Relaxed surfaces of In4Se5 (Pbcm)

Miller indices refer to the conventional cell with roughly a = 4.1 Å, b = 12.6 Å, c = 20.5 Å. A slab's termination, or an adsorbate's site, needn't be the most stable one. Unless it was free, the lattice is the bulk crystal's, which may come from another functional.

A (010) slab (16 In and 20 Se atoms), relaxed in r2SCAN+rVV10:
36
Lattice="4.0509 0 0 0 20.5198 0 0 0 29.2346" pbc="T T F"
Se 3.48 15.39 7.133
Se 0.766 11.711 8.2
Se 0.766 19.068 8.2
In 2.763 13.393 8.484
In 2.763 17.386 8.484
In 0.739 11.735 10.9
In 0.739 19.045 10.9
Se 2.757 13.437 11.158
Se 2.757 17.342 11.158
Se 2.848 2.683 11.618
Se 2.848 7.577 11.618
In 0.829 1.012 12.137
In 0.829 9.248 12.137
Se 0.218 15.39 13.896
In 2.867 3.095 14.229
In 2.867 7.165 14.229
Se 3.151 11.732 14.439
Se 3.151 19.048 14.439
Se 0.9 1.472 14.796
Se 0.9 8.788 14.796
In 1.183 13.355 15.006
In 1.183 17.425 15.006
Se 3.833 5.13 15.339
In 3.222 11.271 17.098
In 3.222 19.508 17.098
Se 1.203 12.943 17.616
Se 1.203 17.837 17.616
Se 1.294 3.177 18.077
Se 1.294 7.082 18.077
In 3.312 1.475 18.335
In 3.312 8.785 18.335
In 1.288 3.133 20.75
In 1.288 7.127 20.75
Se 3.285 1.451 21.034
Se 3.285 8.808 21.034
Se 0.571 5.13 22.102

A (001) slab (32 In and 40 Se atoms), relaxed in r2SCAN+rVV10 with the first 36 atoms held:
72
Lattice="8.1019 0 0 0 12.6282 0 0 0 34.8598" pbc="T T F"
In 0.838 3.879 13.499
In 4.889 3.879 13.499
In 3.213 10.193 13.499
In 7.264 10.193 13.499
Se 3.153 0.267 13.749
Se 7.204 0.267 13.749
Se 0.897 6.581 13.749
Se 4.948 6.581 13.749
Se 2.857 3.549 15.218
Se 6.907 3.549 15.218
Se 1.194 9.863 15.218
Se 5.245 9.863 15.218
In 2.876 6.185 15.42
In 6.927 6.185 15.42
In 1.175 12.499 15.42
In 5.226 12.499 15.42
Se 0.349 1.133 17.43
Se 4.4 1.133 17.43
Se 3.702 7.447 17.43
Se 7.753 7.447 17.43
In 2.876 6.185 19.44
In 6.927 6.185 19.44
In 1.175 12.499 19.44
In 5.226 12.499 19.44
Se 2.857 3.549 19.641
Se 6.907 3.549 19.641
Se 1.194 9.863 19.641
Se 5.245 9.863 19.641
Se 3.153 0.267 21.111
Se 7.204 0.267 21.111
Se 0.897 6.581 21.111
Se 4.948 6.581 21.111
In 0.838 3.879 21.36
In 4.889 3.879 21.36
In 3.213 10.193 21.36
In 7.264 10.193 21.36
Se 7.281 6.114 7.165
Se 4.872 12.428 7.165
In 3.18 0.265 9.047
In 6.592 0.327 9.006
In 0.871 6.58 9.047
In 5.561 6.642 9.006
Se 2.868 2.876 9.357
Se 6.877 2.951 9.383
Se 1.182 9.191 9.357
Se 5.276 9.265 9.383
Se 3.231 6.117 10.244
Se 0.82 12.431 10.244
In 0.818 2.44 11.027
Se 7.217 6.207 11.032
In 3.233 8.754 11.027
Se 4.936 12.521 11.032
In 4.874 2.591 11.075
In 7.279 8.905 11.075
In 4.869 2.44 23.833
In 0.823 2.591 23.785
Se 3.166 6.207 23.828
In 7.283 8.754 23.833
In 3.228 8.905 23.785
Se 0.885 12.521 23.828
Se 7.281 6.117 24.616
Se 4.871 12.431 24.616
Se 6.919 2.876 25.503
Se 2.826 2.951 25.477
Se 5.233 9.191 25.503
Se 1.225 9.265 25.477
In 7.231 0.265 25.813
In 4.922 6.58 25.813
In 2.541 0.327 25.853
In 1.51 6.642 25.853
Se 3.23 6.114 27.695
Se 0.821 12.428 27.695

A (001) slab (64 In and 80 Se atoms), relaxed in r2SCAN+rVV10 with the first 36 atoms held:
144
Lattice="8.1019 0 0 0 12.6282 0 0 0 55.3795" pbc="T T F"
In 0.838 2.435 23.759
In 4.889 2.435 23.759
In 3.213 8.749 23.759
In 7.264 8.749 23.759
Se 3.153 6.047 24.009
Se 7.204 6.047 24.009
Se 0.897 12.361 24.009
Se 4.948 12.361 24.009
Se 2.857 2.765 25.478
Se 6.907 2.765 25.478
Se 1.194 9.08 25.478
Se 5.245 9.08 25.478
In 2.876 0.13 25.68
In 6.927 0.13 25.68
In 1.175 6.444 25.68
In 5.226 6.444 25.68
Se 0.349 5.181 27.69
Se 4.4 5.181 27.69
Se 3.702 11.495 27.69
Se 7.753 11.495 27.69
In 2.876 0.13 29.7
In 6.927 0.13 29.7
In 1.175 6.444 29.7
In 5.226 6.444 29.7
Se 2.857 2.765 29.901
Se 6.907 2.765 29.901
Se 1.194 9.08 29.901
Se 5.245 9.08 29.901
Se 3.153 6.047 31.371
Se 7.204 6.047 31.371
Se 0.897 12.361 31.371
Se 4.948 12.361 31.371
In 0.838 2.435 31.62
In 4.889 2.435 31.62
In 3.213 8.749 31.62
In 7.264 8.749 31.62
Se 7.244 6.069 7.214
Se 4.909 12.383 7.214
In 3.217 0.235 9.09
In 6.614 0.302 9.06
In 0.834 6.549 9.09
In 5.539 6.616 9.06
Se 2.91 2.844 9.386
Se 6.882 2.924 9.44
Se 1.141 9.158 9.386
Se 5.27 9.238 9.44
Se 3.199 6.085 10.273
Se 0.852 12.399 10.273
In 0.852 2.4 11.029
In 3.199 8.714 11.029
Se 7.194 6.188 11.091
Se 4.958 12.502 11.091
In 4.886 2.582 11.156
In 7.267 8.896 11.156
In 0.873 3.839 13.479
In 3.178 10.153 13.479
In 4.862 3.935 13.564
In 7.291 10.249 13.564
Se 3.07 0.252 13.739
Se 0.981 6.566 13.739
Se 7.26 0.305 13.768
Se 4.892 6.619 13.768
Se 6.928 3.588 15.202
Se 5.225 9.902 15.202
Se 2.846 3.541 15.272
Se 1.205 9.855 15.272
In 6.958 6.226 15.352
In 5.195 12.54 15.352
In 2.864 6.182 15.498
In 1.187 12.496 15.498
Se 4.387 1.134 17.402
Se 7.766 7.448 17.402
Se 0.332 1.156 17.473
Se 3.719 7.47 17.473
In 6.916 6.19 19.411
In 5.237 12.504 19.411
In 2.88 6.206 19.474
In 1.17 12.52 19.474
Se 6.902 3.557 19.643
Se 5.251 9.871 19.643
Se 2.857 3.57 19.651
Se 1.194 9.884 19.651
Se 3.175 0.281 21.105
Se 7.187 0.277 21.122
Se 0.876 6.595 21.105
Se 4.965 6.592 21.122
In 0.83 3.894 21.365
In 4.891 3.89 21.368
In 3.221 10.208 21.365
In 7.262 10.204 21.368
In 0.84 3.89 34.011
In 4.881 3.894 34.015
In 3.211 10.204 34.011
In 7.272 10.208 34.015
Se 3.136 0.277 34.257
Se 7.226 0.281 34.274
Se 0.915 6.592 34.257
Se 4.927 6.595 34.274
Se 2.851 3.557 35.737
Se 6.907 3.57 35.728
Se 1.2 9.871 35.737
Se 5.245 9.884 35.728
In 6.931 6.206 35.906
In 5.221 12.52 35.906
In 2.865 6.19 35.969
In 1.186 12.504 35.969
Se 4.383 1.156 37.907
Se 7.77 7.47 37.907
Se 0.336 1.134 37.977
Se 3.715 7.448 37.977
In 6.915 6.182 39.881
In 5.238 12.496 39.881
In 2.907 6.226 40.028
In 1.144 12.54 40.028
Se 6.897 3.541 40.107
Se 5.256 9.855 40.107
Se 2.877 3.588 40.177
Se 1.174 9.902 40.177
Se 3.21 0.305 41.611
Se 7.121 0.252 41.641
Se 0.841 6.619 41.611
Se 5.032 6.566 41.641
In 0.811 3.935 41.816
In 3.24 10.249 41.816
In 4.924 3.839 41.901
In 7.229 10.153 41.901
In 0.835 2.582 44.223
In 3.216 8.896 44.223
Se 3.144 6.188 44.288
Se 0.907 12.502 44.288
In 4.903 2.4 44.351
In 7.25 8.714 44.351
Se 7.25 6.085 45.106
Se 4.903 12.399 45.106
Se 2.831 2.924 45.939
Se 1.219 9.238 45.939
Se 6.961 2.844 45.993
Se 5.192 9.158 45.993
In 7.268 0.235 46.289
In 2.563 0.302 46.319
In 4.885 6.549 46.289
In 1.488 6.616 46.319
Se 3.193 6.069 48.165
Se 0.858 12.383 48.165

A (102) slab (48 In and 60 Se atoms), relaxed in r2SCAN+rVV10 with the first 36 atoms held:
108
Lattice="12.6282 0 0 0 22.0613 0 0 0 25.0461" pbc="T T F"
Se 9.863 10.331 10.938
Se 9.08 21.362 10.938
Se 5.181 1.668 10.963
In 12.499 10.526 10.994
Se 1.133 12.699 10.963
In 6.444 21.556 10.994
Se 6.047 5.55 11.156
Se 0.267 16.58 11.156
In 8.749 5.76 11.303
In 10.193 16.79 11.303
In 10.193 7.991 12.184
Se 0.267 8.245 12.22
In 8.749 19.022 12.184
Se 6.047 19.275 12.22
In 6.444 3.234 12.47
Se 3.549 9.721 12.484
In 12.499 14.265 12.47
Se 2.765 20.751 12.484
Se 9.08 3.414 12.562
In 6.185 9.901 12.576
Se 9.863 14.445 12.562
In 0.13 20.932 12.576
Se 12.361 4.89 12.826
Se 6.581 15.921 12.826
In 2.435 5.144 12.862
In 3.879 16.175 12.862
In 3.879 7.376 13.743
In 2.435 18.406 13.743
Se 6.581 7.586 13.89
Se 12.361 18.616 13.89
Se 11.495 0.436 14.083
In 0.13 2.609 14.052
Se 2.765 2.804 14.108
Se 7.447 11.467 14.083
In 6.185 13.64 14.052
Se 3.549 13.835 14.108
Se 5.997 7.354 7.173
Se 0.318 18.385 7.173
Se 4.92 3.368 7.291
Se 1.394 14.399 7.291
Se 8.778 1.326 7.51
Se 10.164 12.357 7.51
In 8.403 7.784 7.941
In 10.539 18.814 7.941
In 6.325 1.491 8.15
In 12.617 12.521 8.15
In 10.233 9.913 8.284
In 8.709 20.944 8.284
Se 0.323 9.898 8.434
Se 5.991 20.929 8.434
Se 2.701 0.114 8.469
In 6.274 5.145 8.503
Se 3.613 11.144 8.469
In 0.04 16.176 8.503
Se 8.952 5.269 8.681
Se 9.99 16.3 8.681
Se 12.256 6.401 8.795
Se 6.686 17.431 8.795
In 0.432 0.616 9.268
In 5.882 11.646 9.268
In 1.973 6.962 9.589
In 4.341 17.992 9.589
In 3.895 8.942 9.847
In 2.419 19.973 9.847
Se 11.311 2.144 10.047
Se 7.631 13.175 10.047
Se 6.595 9.197 10.111
Se 12.347 20.228 10.111
In 0.01 4.303 10.202
In 6.304 15.333 10.202
Se 2.65 4.454 10.307
Se 3.664 15.484 10.307
Se 9.978 8.681 14.739
Se 8.964 19.712 14.739
In 12.618 8.833 14.844
In 6.324 19.863 14.844
Se 6.033 3.938 14.935
Se 0.281 14.969 14.935
Se 1.317 10.991 14.999
Se 4.997 22.021 14.999
In 8.733 4.193 15.199
In 10.209 15.224 15.199
In 10.655 6.174 15.457
In 8.287 17.204 15.457
In 6.747 1.489 15.778
In 12.196 12.52 15.778
Se 0.372 6.734 16.252
Se 5.942 17.765 16.252
Se 3.676 7.866 16.365
Se 2.638 18.897 16.365
In 6.354 7.99 16.543
In 12.588 19.02 16.543
Se 9.015 1.991 16.578
Se 12.306 3.237 16.612
Se 9.927 13.022 16.578
Se 6.637 14.267 16.612
In 2.395 3.222 16.762
In 3.919 14.253 16.762
In 0.011 0.614 16.896
In 6.303 11.645 16.896
In 4.225 5.352 17.106
In 2.089 16.382 17.106
Se 2.464 0.778 17.536
Se 3.85 11.809 17.536
Se 7.709 9.767 17.755
Se 11.234 20.798 17.755
Se 6.632 5.781 17.873
Se 12.311 16.812 17.873

A (112) slab (48 In and 60 Se atoms), relaxed in r2SCAN+rVV10 with the first 38 atoms held:
108
Lattice="13.2621 0 0 2.4747 21.9221 0 0 0 25.1983" pbc="T T F"
Se 3.589 2.771 10.781
Se 7.198 13.722 10.807
In 11.27 0.586 10.881
Se 11.496 6.618 11.007
In 4.539 0.477 11.171
Se 4.795 6.541 11.213
Se 0.523 0.12 11.547
In 0.825 6.581 11.815
Se 2.507 10.997 11.771
Se 7.043 -0.002 11.871
Se 9.815 2.326 11.964
Se 12.733 20.291 12.027
In 7.349 6.464 12.127
Se 9.027 10.875 12.095
In 3.438 17.387 12.227
Se 6.032 20.214 12.233
In 11.27 4.348 12.296
In 9.962 17.269 12.54
In 4.539 4.239 12.586
In 5.011 10.896 12.613
In 15.325 19.787 12.659
In 11.542 10.787 12.902
Se 5.993 16.843 12.966
In 8.587 19.67 12.971
Se 0.523 4.26 13.104
In 2.201 8.671 13.072
Se 12.997 12.809 13.234
Se 12.553 16.766 13.171
Se 2.507 15.137 13.327
Se 7.043 4.138 13.427
In 8.725 8.554 13.384
Se 9.027 15.015 13.651
Se 4.755 8.594 13.985
In 5.011 14.658 14.027
Se 11.316 8.517 14.191
In 11.542 14.549 14.317
Se 2.352 1.413 14.391
Se 5.961 12.364 14.418
Se 4.638 4.335 7.183
Se 12.606 8.086 7.167
Se 6.094 8.181 7.338
Se 1.78 1.479 7.726
In 12.689 2.233 7.779
Se 10.968 3.989 7.806
Se 3.785 12.182 7.847
Se 14.014 21.846 8.363
In 5.514 2.381 8.468
Se 8.014 1.928 8.627
In 12.378 5.955 8.585
In 1.451 8.299 8.551
Se 7.278 21.738 8.579
In 5.725 6.026 8.734
In 8.188 8.399 8.778
Se 10.44 12.75 8.934
In 3.369 21.281 8.987
Se 7.475 18.138 9.203
Se 14.033 18.335 9.238
In 9.899 21.42 9.243
In 5.732 12.46 9.304
In 5.102 19.095 9.308
Se 1.653 5.786 9.397
In 3.412 10.077 9.354
In 11.624 19.206 9.534
In 10.069 10.307 9.622
Se 8.245 5.877 9.673
Se 3.923 16.7 9.712
Se 14.495 14.251 9.764
Se 10.557 16.742 10.007
In 12.624 12.66 10.212
Se 5.952 9.998 10.352
In 6.415 16.128 10.384
In 13.127 16.266 10.489
Se 12.615 10 10.55
Se 10.197 5.135 14.648
In 12.159 20.791 14.71
Se 3.598 5.137 14.847
In 5.61 20.929 14.814
In 10.188 2.475 14.987
Se 14.73 20.315 15.192
Se 8.317 0.884 15.435
Se 1.304 9.258 15.526
Se 8.102 20.357 15.487
In 12.743 4.827 15.576
In 13.663 17.851 15.664
In 6.138 5.058 15.844
Se 7.897 9.349 15.801
In 3.818 2.675 15.894
In 6.922 17.961 15.89
In 2.125 15.637 15.955
Se 11.254 18.722 15.96
Se 4.55 18.919 15.996
In 8.656 15.776 16.211
Se 12.372 2.385 16.265
In 1.362 6.735 16.42
In 3.825 9.109 16.464
In 8.099 6.836 16.647
In 10.434 9.18 16.613
Se 1.536 13.206 16.571
Se 4.747 15.319 16.619
In 4.036 12.754 16.73
Se 11.273 15.211 16.836
Se 5.765 2.952 17.351
Se 11.844 11.146 17.392
In 10.123 12.902 17.42
Se 7.77 13.656 17.473
Se 3.456 6.954 17.86
Se 10.206 7.049 18.031
Se 4.912 10.8 18.015

A (112) slab (80 In and 100 Se atoms), relaxed in r2SCAN+rVV10 with the first 38 atoms held:
180
Lattice="13.2621 0 0 2.4747 21.9221 0 0 0 32.4194" pbc="T T F"
Se 2.352 1.413 14.391
Se 5.961 12.364 14.418
In 12.507 21.15 14.492
Se 10.259 5.261 14.618
Se 3.557 5.183 14.824
In 5.777 21.041 14.782
Se 15.023 20.684 15.158
In 12.85 5.224 15.425
Se 1.269 9.639 15.382
Se 8.281 20.563 15.481
Se 8.577 0.968 15.575
Se 11.496 18.934 15.638
In 6.112 5.106 15.737
Se 7.789 9.518 15.705
In 2.201 16.029 15.838
Se 4.795 18.857 15.843
In 10.032 2.991 15.907
In 3.302 2.882 16.196
In 3.773 9.538 16.223
In 8.725 15.912 16.15
In 14.087 18.43 16.269
In 10.305 9.429 16.513
Se 4.755 15.485 16.576
In 7.349 18.313 16.581
Se 12.548 2.902 16.714
In 0.963 7.314 16.682
Se 11.76 11.452 16.844
Se 11.316 15.408 16.782
Se 14.531 13.779 16.938
Se 5.806 2.781 17.038
In 7.487 7.196 16.994
Se 7.789 13.658 17.262
Se 3.518 7.237 17.596
In 3.773 13.301 17.638
Se 10.079 7.159 17.801
In 10.305 13.192 17.927
Se 1.115 0.056 18.002
Se 4.723 11.007 18.028
Se 4.63 4.414 7.146
Se 12.685 8.227 7.23
Se 5.901 8.397 7.383
Se 1.729 1.646 7.801
In 12.618 2.359 7.839
Se 10.94 4.157 7.757
Se 3.97 12.173 7.877
Se 11.525 0.017 8.381
In 5.431 2.476 8.553
In 12.337 6.104 8.622
In 1.585 8.34 8.563
Se 7.281 21.804 8.618
Se 7.945 2.086 8.698
In 5.706 6.106 8.663
In 8.065 8.71 8.895
In 3.967 9.774 8.925
In 3.347 21.423 9.021
Se 10.619 12.881 9.077
Se 7.425 18.303 9.223
Se 13.947 18.462 9.235
In 5.033 19.199 9.285
In 5.813 12.596 9.431
In 11.508 19.265 9.448
In 9.893 21.593 9.369
Se 1.585 5.821 9.477
Se 8.208 6.111 9.569
In 10.126 10.467 9.717
Se 3.886 16.803 9.749
Se 14.555 14.342 9.769
Se 10.508 16.802 9.916
In 12.786 12.673 10.405
In 6.389 16.297 10.433
In 13.092 16.315 10.403
Se 6.15 10.141 10.518
Se 7.491 14.007 10.515
Se 12.666 9.989 10.598
Se 3.646 2.775 10.765
In 11.267 0.6 10.929
Se 4.749 6.661 11.115
Se 11.396 6.705 11.065
In 4.509 0.403 11.22
Se 0.489 0.16 11.621
Se 2.609 10.847 11.604
Se 9.82 2.386 11.925
In 13.986 6.629 11.86
Se 6.961 0.083 12.045
In 7.298 6.605 12.04
Se 12.721 20.301 12.03
Se 9.137 10.959 12.248
Se 5.984 20.154 12.238
In 11.259 4.401 12.301
In 3.464 17.376 12.3
In 4.56 4.396 12.521
In 10.088 17.319 12.485
In 15.339 19.768 12.644
In 4.89 10.842 12.749
In 2.188 8.68 13.037
In 11.615 10.63 12.996
Se 6.021 16.852 13.048
In 8.62 19.656 12.955
Se 0.51 4.271 13.09
Se 12.667 16.803 13.077
Se 13.017 12.759 13.228
Se 7.05 4.263 13.341
Se 2.516 15.123 13.336
In 8.729 8.601 13.372
Se 9.101 15.078 13.602
Se 4.745 8.526 14.029
In 5.009 14.654 14.044
Se 11.323 8.408 14.261
In 11.611 14.658 14.257
Se 9.014 4.012 18.158
In 11.201 19.684 18.162
Se 2.33 3.894 18.39
In 4.541 19.688 18.376
Se 13.711 19.264 18.818
In 11.608 3.819 19.048
Se 13.287 8.157 19.078
Se 7.033 19.219 19.084
Se 9.795 21.583 19.191
Se 6.565 8.149 19.329
Se 10.145 17.539 19.342
In 8.723 1.79 19.424
In 4.887 3.74 19.382
Se 3.529 17.49 19.372
In 14.192 14.686 19.464
In 2.185 1.578 19.671
In 7.473 14.574 19.775
In 2.516 8.024 19.899
In 12.724 17.023 19.934
In 9.078 8.019 20.119
In 6.086 16.966 20.12
Se 11.2 1.461 20.172
Se 3.566 14.188 20.182
In 13.039 5.815 20.379
Se 13.376 12.337 20.374
Se 10.091 14.041 20.389
Se 10.518 10.034 20.494
In 6.352 5.791 20.559
Se 4.466 1.573 20.816
Se 6.586 12.26 20.798
In 2.566 12.017 21.199
Se 2.326 5.759 21.304
Se 8.941 5.715 21.354
In 9.07 11.82 21.49
Se 3.429 9.645 21.654
Se 7.671 2.431 21.821
Se 0.925 2.279 21.901
Se 15.321 20.335 21.905
In 3.161 18.045 21.986
In 9.72 18.027 22.016
In 10.026 21.669 22.015
Se 12.304 17.54 22.503
In 10.212 1.953 22.702
Se 5.664 17.539 22.671
Se 8.257 20 22.651
Se 12.13 6.309 22.85
Se 5.49 6.599 22.943
In 11.304 15.077 22.971
In 3.737 21.746 22.989
In 12.919 12.749 23.051
In 4.517 15.143 23.135
Se 8.865 15.88 23.185
Se 2.125 16.039 23.196
Se 12.193 21.461 23.343
In 6.203 12.919 23.399
In 3.108 2.646 23.495
In 12.272 3.71 23.524
Se 12.392 10.334 23.722
In 1.37 6.314 23.757
In 8 6.316 23.798
Se 2.269 12.538 23.802
In 5.49 4.08 23.856
In 1.644 9.943 23.866
Se 8.812 12.403 24.039
Se 3.105 0.247 24.542
In 7.72 10.061 24.58
Se 5.346 10.774 24.618
Se 9.397 8.263 24.662
Se 1.174 4.023 25.037
Se 7.652 4.193 25.189
Se 2.445 8.006 25.274

A (132) slab (64 In and 80 Se atoms), relaxed in r2SCAN+rVV10 with the first 72 atoms held:
144
Lattice="17.5261 0 0 5.6179 21.334 0 0 0 29.4056" pbc="T T F"
In 10.007 4.678 11.717
In 18.545 4.614 11.942
Se 11.92 0.122 12.307
Se 21.646 16.917 12.299
In 13.082 6.49 12.368
Se 12.723 16.872 12.459
Se 2.905 0.05 12.559
In 4.076 6.421 12.611
Se 15.399 2.285 12.785
Se 15.293 10.64 12.829
Se 12.483 12.921 12.893
In 19.988 14.995 12.948
In 15.891 19.464 13.024
Se 18.837 9.037 13.092
Se 6.278 10.569 13.081
In 11 14.931 13.173
Se 8.284 5.952 13.346
Se 9.914 8.992 13.252
In 16.931 16.883 13.331
In 6.885 19.395 13.267
In 7.198 0.013 13.425
Se 11.92 4.376 13.517
Se 16.887 5.907 13.506
In 7.926 16.814 13.574
In 21.354 21.283 13.65
Se 5.715 2.023 13.705
Se 2.905 4.304 13.769
Se 20.325 12.659 13.813
In 14.122 8.523 13.988
Se 15.293 14.894 14.04
Se 11.093 19.406 14.139
In 5.117 8.454 14.23
Se 6.278 14.823 14.291
Se 19.696 19.361 14.299
In 7.198 3.88 14.525
In 15.736 3.816 14.75
In 17.179 10.33 14.656
In 8.191 10.266 14.881
Se 18.837 16.119 15.107
Se 14.729 20.657 15.114
In 10.273 5.691 15.175
Se 9.914 16.073 15.266
In 18.793 5.622 15.418
Se 5.714 20.585 15.366
Se 12.59 1.486 15.592
Se 12.484 9.841 15.637
Se 9.674 12.123 15.7
In 17.179 14.196 15.756
In 13.082 18.666 15.832
Se 16.028 8.239 15.899
Se 3.469 9.77 15.888
In 8.191 14.132 15.981
Se 7.105 8.193 16.059
In 14.122 16.084 16.139
In 21.602 18.597 16.074
Se 5.475 5.154 16.154
In 10.007 20.549 16.232
Se 9.111 3.577 16.325
Se 14.078 5.108 16.314
In 5.117 16.015 16.381
Se 2.906 1.224 16.513
In 18.545 20.485 16.457
Se 17.622 3.506 16.576
Se 17.516 11.861 16.621
In 11.313 7.725 16.795
Se 12.484 14.096 16.847
Se 8.284 18.608 16.947
In 2.308 7.656 17.038
Se 20.995 14.024 17.099
Se 16.887 18.562 17.107
In 14.37 9.531 17.463
In 5.382 9.467 17.688
Se 3.449 4.013 7.154
Se 11.736 3.904 7.372
Se 14.143 7.615 7.677
Se 5.067 7.896 8.07
In 12.769 1.876 8.314
Se 16.81 21.109 8.489
Se 7.868 21.019 8.621
In 3.408 2.1 8.791
In 12.862 5.695 8.798
In 3.953 5.739 8.928
Se 14.826 0.94 9.351
In 15.574 7.453 9.724
Se 18.276 11.182 9.805
Se 5.547 1.278 9.911
Se 0.882 2.968 9.992
In 6.593 7.555 10.019
In 18.817 20.435 10.187
In 9.855 20.462 10.379
Se 8.67 2.92 10.538
Se 11.12 6.768 10.512
Se 9.028 11.689 10.528
In 9.982 0.771 10.632
Se 14.704 5.155 10.689
Se 2.154 6.676 10.682
In 1.017 0.551 10.799
Se 5.747 5.212 10.906
In 16.981 9.348 11.147
In 19.665 17.954 11.133
Se 18.107 15.776 11.22
In 10.751 17.977 11.349
Se 13.914 20.204 11.31
In 8.049 9.477 11.354
Se 9.132 15.804 11.46
Se 22.457 20.094 11.5
In 19.522 11.313 11.917
In 10.518 11.457 12.542
In 4.871 2.688 16.864
In 13.393 2.833 17.489
Se 16.076 15.386 17.905
Se 11.875 19.675 17.946
In 7.34 4.669 18.051
Se 7.093 15.276 18.096
In 10.257 17.503 18.056
Se 20.426 19.703 18.185
In 15.935 4.798 18.259
In 18.869 17.526 18.272
Se 9.642 8.934 18.5
In 14.372 13.595 18.607
Se 13.236 7.47 18.724
Se 18.212 8.99 18.717
In 5.408 13.375 18.774
Se 6.361 2.457 18.877
Se 4.269 7.378 18.894
Se 6.719 11.226 18.868
In 11.153 15.018 19.026
In 19.716 15.044 19.218
In 8.797 6.591 19.387
Se 14.507 11.178 19.413
Se 9.843 12.868 19.495
Se 14.64 2.964 19.601
In 17.342 6.693 19.681
Se 18.09 13.206 20.055
In 11.436 8.407 20.477
In 2.527 8.45 20.608
In 11.982 12.046 20.614
Se 13.139 14.461 20.785
Se 4.197 14.37 20.917
In 20.147 12.27 21.092
Se 10.322 6.249 21.336
Se 18.772 6.531 21.729
Se 3.654 10.241 22.034
Se 11.94 10.133 22.252

A (113) slab (64 In and 80 Se atoms), relaxed in r2SCAN+rVV10 with the first 56 atoms held:
144
Lattice="13.2621 0 0 3.7121 23.5578 0 0 0 27.5488" pbc="T T F"
Se 11.496 16.861 11.391
Se 3.518 5.002 11.533
Se 8.281 18.495 11.486
Se 9.021 1.611 11.648
Se 4.795 16.753 11.583
Se 10.079 4.894 11.725
Se 2.32 1.503 11.839
Se 4.755 13.31 11.79
Se 14.531 11.568 11.886
In 14.087 16.266 11.938
Se 11.052 20.78 11.936
Se 11.316 13.202 11.981
Se 7.789 11.398 12.188
In 7.349 16.103 12.229
In 11.613 1.45 12.44
Se 4.723 8.661 12.539
In 3.773 10.988 12.504
In 12.507 22.728 12.573
In 4.875 1.287 12.73
In 10.305 10.836 12.774
In 5.777 22.576 12.843
Se 13.294 5.821 13.073
Se 6.552 5.651 13.375
Se 15.023 22.517 13.358
Se 8.281 22.347 13.659
In 2.536 5.592 13.89
In 12.988 3.323 14.002
In 11.27 17.332 13.959
In 9.068 5.44 14.159
In 4.539 17.18 14.228
Se 3.589 19.507 14.194
In 6.25 3.16 14.293
In 14.225 12.065 14.504
Se 13.785 16.77 14.545
Se 10.523 7.388 14.797
In 7.487 11.902 14.794
Se 10.259 14.966 14.751
Se 7.043 16.6 14.846
Se 2.281 3.107 14.893
Se 3.557 14.858 14.942
Se 11.496 23.274 15.008
Se 8.841 2.999 15.085
Se 3.518 11.415 15.15
Se 13.294 9.673 15.246
Se 4.795 23.166 15.199
Se 10.079 11.307 15.341
In 12.85 14.372 15.298
Se 9.815 18.885 15.296
Se 6.552 9.503 15.547
In 6.112 14.208 15.588
In 14.087 23.114 15.8
Se 3.486 6.766 15.899
In 2.536 9.093 15.864
In 11.27 20.833 15.933
In 9.068 8.941 16.134
In 7.349 22.95 16.09
In 2.567 6.18 6.899
In 3.423 9.542 7.231
Se 5.868 23.436 7.446
Se 16.249 20.659 7.662
In 7.527 8.745 7.828
In 13.873 21.335 7.809
Se 12.776 18.943 8.021
Se 12.205 23.127 8.035
Se 9.961 3.723 8.077
Se 5.084 7.018 8.094
Se 13.077 11.286 8.066
Se 3.452 3.613 8.199
Se 6.115 15.14 8.231
Se 6.051 18.767 8.16
Se 11.306 7.158 8.369
Se 12.637 15.291 8.361
In 6.769 21.32 8.441
In 3.767 16.105 8.476
Se 9.274 20.857 8.469
Se 2.527 13.748 8.584
In 10.218 16.061 8.622
In 15.399 18.376 8.595
Se 9.172 13.584 8.828
In 8.664 18.393 8.792
Se 5.348 10.495 8.947
In 9.902 1.381 9.135
In 5.028 12.985 9.113
In 3.139 1.253 9.323
In 12.619 9.166 9.284
In 11.747 13.052 9.333
In 12.076 3.948 9.467
Se 1.594 7.652 9.488
In 5.524 3.711 9.704
Se 12.431 1.256 9.913
Se 5.687 1.077 10.17
In 4.086 7.525 10.393
In 0.988 5.296 10.595
Se 7.744 7.869 10.629
In 12.502 19.212 10.617
In 10.224 7.309 10.681
Se 4.949 21.373 10.742
In 7.521 5.263 10.845
In 5.818 18.988 10.813
In 2.2 13.959 11.192
Se 14.994 18.696 11.25
In 8.735 13.807 11.438
Se 11.857 8.993 11.844
In 4.494 20.722 16.227
Se 12.136 3.82 16.495
Se 13.82 20.567 16.521
Se 5.421 3.28 16.979
Se 6.993 20.438 16.972
In 12.084 1.228 17.111
In 1.386 3.389 17.41
In 9.842 15.098 17.417
In 7.952 3.271 17.547
In 3.324 15.158 17.633
In 12.963 9.788 17.933
Se 12.423 14.583 17.915
In 5.076 0.697 18.03
Se 15.831 17.554 17.988
In 11.389 12.105 18.112
In 6.228 9.814 18.201
Se 5.817 14.477 18.194
In 1.581 6.856 18.34
Se 12.345 7.328 18.286
In 4.6 12.077 18.344
Se 10.129 21.299 18.276
Se 8.954 12.841 18.352
Se 0.898 1.106 18.524
Se 2.324 9.392 18.519
Se 2.242 13.008 18.528
In 10.285 18.646 18.47
Se 9.395 5.06 18.64
Se 8.497 16.92 18.587
Se 8.841 9.209 18.737
Se 3.63 21.273 18.654
In 12.729 21.079 18.916
In 7.714 6.831 18.959
Se 7.65 1.196 19.144
Se 5.345 7.53 19.105
Se 2.516 4.735 19.243
In 4.259 18.787 19.322
In 6.332 21.467 19.366
Se 13.384 23.534 19.524
Se 12.497 18.667 19.735
Se 7.627 23.495 20.233
Se 6.21 19.253 20.773
